Relaxed crystal structures

Zr4TlC2 (Cmcm), relaxed in r2SCAN:
{"group": "Cmcm", "cell": {"a": 3.464, "b": 11.594, "c": 12.191}, "sites": [["Zr", "4a", 0, 0, 0], ["Zr", "4c", 0, 0.4117, 0.25], ["Zr", "8f", 0, 0.2578, 0.6016], ["Tl", "4c", 0, 0.1098, 0.25], ["C", "8f", 0, 0.3645, 0.0595]]}
